Relaxed surfaces of AlTi2O5 (Cmcm)

Miller indices refer to the conventional cell with roughly a = 3.7 Å, b = 9.8 Å, c = 9.7 Å. A slab's termination, or an adsorbate's site, needn't be the most stable one. Unless it was free, the lattice is the bulk crystal's, which may come from another functional.

A (110) slab with H added as an adsorbate (12 Al, 1 H, 60 O and 24 Ti atoms, net moment 1 μB), relaxed in r2SCAN with the first 64 atoms held:
97
Lattice="9.6908 0 0 0 10.4383 0 0 0 23.7758" pbc="T T F"
O 0.915 1.37 6.2
O 3.93 1.37 6.2
O 0.915 6.589 6.2
O 3.93 6.589 6.2
O 7.268 1.975 6.55
O 7.268 7.194 6.55
Al 2.423 2.33 6.823
Ti 5.47 2.754 6.786
Ti 9.067 2.754 6.786
Al 2.423 7.549 6.823
Ti 5.47 7.973 6.786
Ti 9.067 7.973 6.786
O 1.166 3.67 6.996
O 3.68 3.67 6.996
O 1.166 8.889 6.996
O 3.68 8.889 6.996
O 5.957 4.612 7.188
O 8.58 4.612 7.188
O 5.957 9.831 7.188
O 8.58 9.831 7.188
Ti 0.634 0.14 7.575
Ti 4.211 0.14 7.575
Ti 0.634 5.36 7.575
Ti 4.211 5.36 7.575
Al 7.268 0.512 7.813
Al 7.268 5.731 7.813
O 2.423 1.155 8.212
O 2.423 6.374 8.212
O 5.475 1.583 8.318
O 9.061 1.583 8.318
O 5.475 6.802 8.318
O 9.061 6.802 8.318
O 0.849 4.97 9.546
O 3.997 4.97 9.546
O 0.849 10.189 9.546
O 3.997 10.189 9.546
O 7.268 0.354 9.674
O 7.268 5.573 9.674
Al 2.423 0.815 10.067
Al 2.423 6.034 10.067
Ti 5.472 1.451 10.247
Ti 9.064 1.451 10.247
Ti 5.472 6.67 10.247
Ti 9.064 6.67 10.247
O 1.173 2.068 10.565
O 3.673 2.068 10.565
O 1.173 7.287 10.565
O 3.673 7.287 10.565
O 6.018 3.183 10.711
O 8.518 3.183 10.711
O 6.018 8.402 10.711
O 8.518 8.402 10.711
Ti 0.627 3.8 11.029
Ti 4.218 3.8 11.029
Ti 0.627 9.019 11.029
Ti 4.218 9.019 11.029
Al 7.268 4.436 11.209
Al 7.268 9.655 11.209
O 2.423 4.897 11.602
O 2.423 10.116 11.602
O 5.694 0.281 11.73
O 8.842 0.281 11.73
O 5.694 5.5 11.73
O 8.842 5.5 11.73
O 4.273 3.636 12.936
O 0.643 3.685 12.983
O 0.616 8.909 12.965
O 4.197 8.893 12.96
O 7.267 4.102 13.062
O 7.276 9.318 13.066
Al 2.368 4.74 13.455
Al 2.44 9.965 13.459
Ti 5.468 5.098 13.695
Ti 9.052 5.115 13.7
Ti 5.474 10.342 13.707
Ti 9.03 10.32 13.69
O 1.124 0.691 14.055
O 3.741 0.653 14.079
O 3.715 5.839 14.068
O 1.091 5.897 14.073
O 8.546 1.6 14.237
O 6.028 1.574 14.297
O 5.991 6.8 14.272
O 8.511 6.807 14.28
Ti 4.22 2.517 14.496
Al 7.27 2.925 14.451
Ti 0.607 7.746 14.498
Ti 4.208 7.699 14.479
Al 7.25 8.136 14.458
Ti 0.628 2.431 14.578
O 2.435 3.278 14.663
O 2.401 8.508 14.725
O 5.76 3.879 15.078
O 8.775 3.886 15.052
O 5.748 9.099 15.067
O 8.765 9.104 15.08
H 0.705 2.326 16.27

A (110) slab with H added as an adsorbate (12 Al, 1 H, 60 O and 24 Ti atoms, net moment 1 μB), relaxed in r2SCAN with the first 64 atoms held:
97
Lattice="9.6908 0 0 0 10.4383 0 0 0 23.7758" pbc="T T F"
O 0.915 1.37 6.2
O 3.93 1.37 6.2
O 0.915 6.589 6.2
O 3.93 6.589 6.2
O 7.268 1.975 6.55
O 7.268 7.194 6.55
Al 2.423 2.33 6.823
Ti 5.47 2.754 6.786
Ti 9.067 2.754 6.786
Al 2.423 7.549 6.823
Ti 5.47 7.973 6.786
Ti 9.067 7.973 6.786
O 1.166 3.67 6.996
O 3.68 3.67 6.996
O 1.166 8.889 6.996
O 3.68 8.889 6.996
O 5.957 4.612 7.188
O 8.58 4.612 7.188
O 5.957 9.831 7.188
O 8.58 9.831 7.188
Ti 0.634 0.14 7.575
Ti 4.211 0.14 7.575
Ti 0.634 5.36 7.575
Ti 4.211 5.36 7.575
Al 7.268 0.512 7.813
Al 7.268 5.731 7.813
O 2.423 1.155 8.212
O 2.423 6.374 8.212
O 5.475 1.583 8.318
O 9.061 1.583 8.318
O 5.475 6.802 8.318
O 9.061 6.802 8.318
O 0.849 4.97 9.546
O 3.997 4.97 9.546
O 0.849 10.189 9.546
O 3.997 10.189 9.546
O 7.268 0.354 9.674
O 7.268 5.573 9.674
Al 2.423 0.815 10.067
Al 2.423 6.034 10.067
Ti 5.472 1.451 10.247
Ti 9.064 1.451 10.247
Ti 5.472 6.67 10.247
Ti 9.064 6.67 10.247
O 1.173 2.068 10.565
O 3.673 2.068 10.565
O 1.173 7.287 10.565
O 3.673 7.287 10.565
O 6.018 3.183 10.711
O 8.518 3.183 10.711
O 6.018 8.402 10.711
O 8.518 8.402 10.711
Ti 0.627 3.8 11.029
Ti 4.218 3.8 11.029
Ti 0.627 9.019 11.029
Ti 4.218 9.019 11.029
Al 7.268 4.436 11.209
Al 7.268 9.655 11.209
O 2.423 4.897 11.602
O 2.423 10.116 11.602
O 5.694 0.281 11.73
O 8.842 0.281 11.73
O 5.694 5.5 11.73
O 8.842 5.5 11.73
O 4.269 3.633 12.94
O 4.222 8.867 12.949
O 0.637 3.685 12.993
O 0.633 8.908 12.98
O 7.302 4.078 13.093
O 7.266 9.313 13.067
Al 2.35 4.765 13.471
Al 2.408 9.93 13.457
Ti 9.007 5.173 13.639
Ti 5.463 5.105 13.697
Ti 5.46 10.3 13.694
Ti 9.045 10.338 13.692
O 1.123 0.628 14.116
O 3.722 0.63 14.062
O 3.724 5.84 14.063
O 8.546 1.641 14.213
O 1.106 5.899 14.161
O 6 1.54 14.31
O 6.003 6.793 14.269
Al 7.207 2.873 14.439
O 8.516 6.839 14.385
Ti 0.679 2.443 14.479
Ti 4.212 2.485 14.469
Ti 0.592 7.723 14.53
Ti 4.197 7.703 14.487
Al 7.251 8.154 14.473
O 2.444 3.292 14.719
O 2.443 8.503 14.732
O 5.749 3.864 15.082
O 5.743 9.089 15.086
O 8.747 9.161 15.092
O 8.679 3.814 15.288
H 8.612 4.261 16.136

A (110) slab with H added as an adsorbate (12 Al, 1 H, 60 O and 24 Ti atoms, net moment 1 μB), relaxed in r2SCAN with the first 64 atoms held:
97
Lattice="9.6908 0 0 0 10.4383 0 0 0 23.7758" pbc="T T F"
O 0.915 1.37 6.2
O 3.93 1.37 6.2
O 0.915 6.589 6.2
O 3.93 6.589 6.2
O 7.268 1.975 6.55
O 7.268 7.194 6.55
Al 2.423 2.33 6.823
Ti 5.47 2.754 6.786
Ti 9.067 2.754 6.786
Al 2.423 7.549 6.823
Ti 5.47 7.973 6.786
Ti 9.067 7.973 6.786
O 1.166 3.67 6.996
O 3.68 3.67 6.996
O 1.166 8.889 6.996
O 3.68 8.889 6.996
O 5.957 4.612 7.188
O 8.58 4.612 7.188
O 5.957 9.831 7.188
O 8.58 9.831 7.188
Ti 0.634 0.14 7.575
Ti 4.211 0.14 7.575
Ti 0.634 5.36 7.575
Ti 4.211 5.36 7.575
Al 7.268 0.512 7.813
Al 7.268 5.731 7.813
O 2.423 1.155 8.212
O 2.423 6.374 8.212
O 5.475 1.583 8.318
O 9.061 1.583 8.318
O 5.475 6.802 8.318
O 9.061 6.802 8.318
O 0.849 4.97 9.546
O 3.997 4.97 9.546
O 0.849 10.189 9.546
O 3.997 10.189 9.546
O 7.268 0.354 9.674
O 7.268 5.573 9.674
Al 2.423 0.815 10.067
Al 2.423 6.034 10.067
Ti 5.472 1.451 10.247
Ti 9.064 1.451 10.247
Ti 5.472 6.67 10.247
Ti 9.064 6.67 10.247
O 1.173 2.068 10.565
O 3.673 2.068 10.565
O 1.173 7.287 10.565
O 3.673 7.287 10.565
O 6.018 3.183 10.711
O 8.518 3.183 10.711
O 6.018 8.402 10.711
O 8.518 8.402 10.711
Ti 0.627 3.8 11.029
Ti 4.218 3.8 11.029
Ti 0.627 9.019 11.029
Ti 4.218 9.019 11.029
Al 7.268 4.436 11.209
Al 7.268 9.655 11.209
O 2.423 4.897 11.602
O 2.423 10.116 11.602
O 5.694 0.281 11.73
O 8.842 0.281 11.73
O 5.694 5.5 11.73
O 8.842 5.5 11.73
O 4.305 3.549 12.898
O 4.231 8.9 12.94
O 0.671 3.714 12.956
O 0.667 8.932 12.972
O 7.257 9.328 13.077
O 7.238 4.149 13.285
Al 2.298 4.814 13.447
Al 2.36 9.986 13.461
Ti 5.451 5.147 13.716
Ti 8.984 5.133 13.735
Ti 5.455 10.368 13.701
Ti 9.013 10.394 13.686
O 3.696 5.896 13.922
O 3.684 0.723 14.012
O 1.077 0.703 14.085
O 1.054 5.968 14.06
O 8.473 1.584 14.24
O 5.936 1.618 14.263
O 5.952 6.808 14.338
Ti 4.183 2.576 14.413
O 8.425 6.77 14.361
Ti 0.573 2.541 14.496
Ti 0.524 7.766 14.522
Ti 4.147 7.761 14.47
Al 7.214 8.158 14.479
O 2.466 3.349 14.673
O 2.433 8.56 14.732
Al 7.222 2.85 14.839
O 5.395 3.901 15.112
O 9.014 3.903 15.108
O 5.719 9.132 15.076
O 8.778 9.084 15.063
H 7.222 2.583 16.412

A (110) slab (12 Al, 60 O and 24 Ti atoms), relaxed in HSE06+D4 with the first 64 atoms held:
96
Lattice="9.6908 0 0 0 10.4383 0 0 0 23.7758" pbc="T T F"
O 0.915 1.37 6.2
O 3.93 1.37 6.2
O 0.915 6.589 6.2
O 3.93 6.589 6.2
O 7.268 1.975 6.55
O 7.268 7.194 6.55
Al 2.423 2.33 6.823
Ti 5.47 2.754 6.786
Ti 9.067 2.754 6.786
Al 2.423 7.549 6.823
Ti 5.47 7.973 6.786
Ti 9.067 7.973 6.786
O 1.166 3.67 6.996
O 3.68 3.67 6.996
O 1.166 8.889 6.996
O 3.68 8.889 6.996
O 5.957 4.612 7.188
O 8.58 4.612 7.188
O 5.957 9.831 7.188
O 8.58 9.831 7.188
Ti 0.634 0.14 7.575
Ti 4.211 0.14 7.575
Ti 0.634 5.36 7.575
Ti 4.211 5.36 7.575
Al 7.268 0.512 7.813
Al 7.268 5.731 7.813
O 2.423 1.155 8.212
O 2.423 6.374 8.212
O 5.475 1.583 8.318
O 9.061 1.583 8.318
O 5.475 6.802 8.318
O 9.061 6.802 8.318
O 0.849 4.97 9.546
O 3.997 4.97 9.546
O 0.849 10.189 9.546
O 3.997 10.189 9.546
O 7.268 0.354 9.674
O 7.268 5.573 9.674
Al 2.423 0.815 10.067
Al 2.423 6.034 10.067
Ti 5.472 1.451 10.247
Ti 9.064 1.451 10.247
Ti 5.472 6.67 10.247
Ti 9.064 6.67 10.247
O 1.173 2.068 10.565
O 3.673 2.068 10.565
O 1.173 7.287 10.565
O 3.673 7.287 10.565
O 6.018 3.183 10.711
O 8.518 3.183 10.711
O 6.018 8.402 10.711
O 8.518 8.402 10.711
Ti 0.627 3.8 11.029
Ti 4.218 3.8 11.029
Ti 0.627 9.019 11.029
Ti 4.218 9.019 11.029
Al 7.268 4.436 11.209
Al 7.268 9.655 11.209
O 2.423 4.897 11.602
O 2.423 10.116 11.602
O 5.694 0.281 11.73
O 8.842 0.281 11.73
O 5.694 5.5 11.73
O 8.842 5.5 11.73
O 0.599 3.676 12.931
O 4.247 3.676 12.931
O 0.599 8.895 12.931
O 4.247 8.895 12.931
O 7.268 4.116 13.048
O 7.268 9.335 13.048
Al 2.423 4.746 13.449
Al 2.423 9.965 13.449
Ti 5.479 5.121 13.676
Ti 9.057 5.121 13.676
Ti 5.479 10.34 13.676
Ti 9.057 10.34 13.676
O 1.096 0.625 14.054
O 3.749 0.625 14.054
O 1.096 5.845 14.054
O 3.749 5.845 14.054
O 6.012 1.58 14.252
O 8.524 1.58 14.252
O 6.012 6.799 14.252
O 8.524 6.799 14.252
Al 7.268 2.922 14.408
Al 7.268 8.141 14.408
Ti 0.621 2.497 14.461
Ti 4.225 2.497 14.461
Ti 0.621 7.716 14.461
Ti 4.225 7.716 14.461
O 2.423 3.272 14.665
O 2.423 8.492 14.665
O 5.761 3.892 15.026
O 8.775 3.892 15.026
O 5.761 9.111 15.026
O 8.775 9.111 15.026

A (110) slab with H added as an adsorbate (12 Al, 1 H, 60 O and 24 Ti atoms, net moment 1 μB), relaxed in HSE06+D4 with the first 64 atoms held:
97
Lattice="9.6908 0 0 0 10.4383 0 0 0 23.7758" pbc="T T F"
O 0.915 1.37 6.2
O 3.93 1.37 6.2
O 0.915 6.589 6.2
O 3.93 6.589 6.2
O 7.268 1.975 6.55
O 7.268 7.194 6.55
Al 2.423 2.33 6.823
Ti 5.47 2.754 6.786
Ti 9.067 2.754 6.786
Al 2.423 7.549 6.823
Ti 5.47 7.973 6.786
Ti 9.067 7.973 6.786
O 1.166 3.67 6.996
O 3.68 3.67 6.996
O 1.166 8.889 6.996
O 3.68 8.889 6.996
O 5.957 4.612 7.188
O 8.58 4.612 7.188
O 5.957 9.831 7.188
O 8.58 9.831 7.188
Ti 0.634 0.14 7.575
Ti 4.211 0.14 7.575
Ti 0.634 5.36 7.575
Ti 4.211 5.36 7.575
Al 7.268 0.512 7.813
Al 7.268 5.731 7.813
O 2.423 1.155 8.212
O 2.423 6.374 8.212
O 5.475 1.583 8.318
O 9.061 1.583 8.318
O 5.475 6.802 8.318
O 9.061 6.802 8.318
O 0.849 4.97 9.546
O 3.997 4.97 9.546
O 0.849 10.189 9.546
O 3.997 10.189 9.546
O 7.268 0.354 9.674
O 7.268 5.573 9.674
Al 2.423 0.815 10.067
Al 2.423 6.034 10.067
Ti 5.472 1.451 10.247
Ti 9.064 1.451 10.247
Ti 5.472 6.67 10.247
Ti 9.064 6.67 10.247
O 1.173 2.068 10.565
O 3.673 2.068 10.565
O 1.173 7.287 10.565
O 3.673 7.287 10.565
O 6.018 3.183 10.711
O 8.518 3.183 10.711
O 6.018 8.402 10.711
O 8.518 8.402 10.711
Ti 0.627 3.8 11.029
Ti 4.218 3.8 11.029
Ti 0.627 9.019 11.029
Ti 4.218 9.019 11.029
Al 7.268 4.436 11.209
Al 7.268 9.655 11.209
O 2.423 4.897 11.602
O 2.423 10.116 11.602
O 5.694 0.281 11.73
O 8.842 0.281 11.73
O 5.694 5.5 11.73
O 8.842 5.5 11.73
O 4.288 3.655 12.914
O 0.602 8.937 12.947
O 4.246 8.888 12.925
O 0.599 3.676 12.951
O 7.265 4.121 13.048
O 7.281 9.339 13.05
Al 2.388 4.746 13.443
Al 2.417 9.971 13.447
Ti 5.474 5.111 13.671
Ti 9.057 5.113 13.677
Ti 5.469 10.343 13.677
Ti 9.024 10.33 13.665
O 3.747 0.623 14.048
O 1.103 0.699 14.026
O 3.738 5.828 14.041
O 1.09 5.861 14.055
O 8.541 1.599 14.203
O 8.522 6.807 14.25
O 6.022 1.568 14.265
O 6.003 6.794 14.251
Al 7.265 2.922 14.408
Al 7.257 8.132 14.413
Ti 0.621 2.442 14.528
Ti 4.223 2.501 14.46
Ti 0.612 7.726 14.467
Ti 4.216 7.706 14.451
O 2.418 3.258 14.591
O 2.414 8.506 14.657
O 5.758 3.885 15.026
O 8.774 3.883 15.009
O 5.754 9.105 15.017
O 8.763 9.125 15.025
H 0.691 2.36 16.207
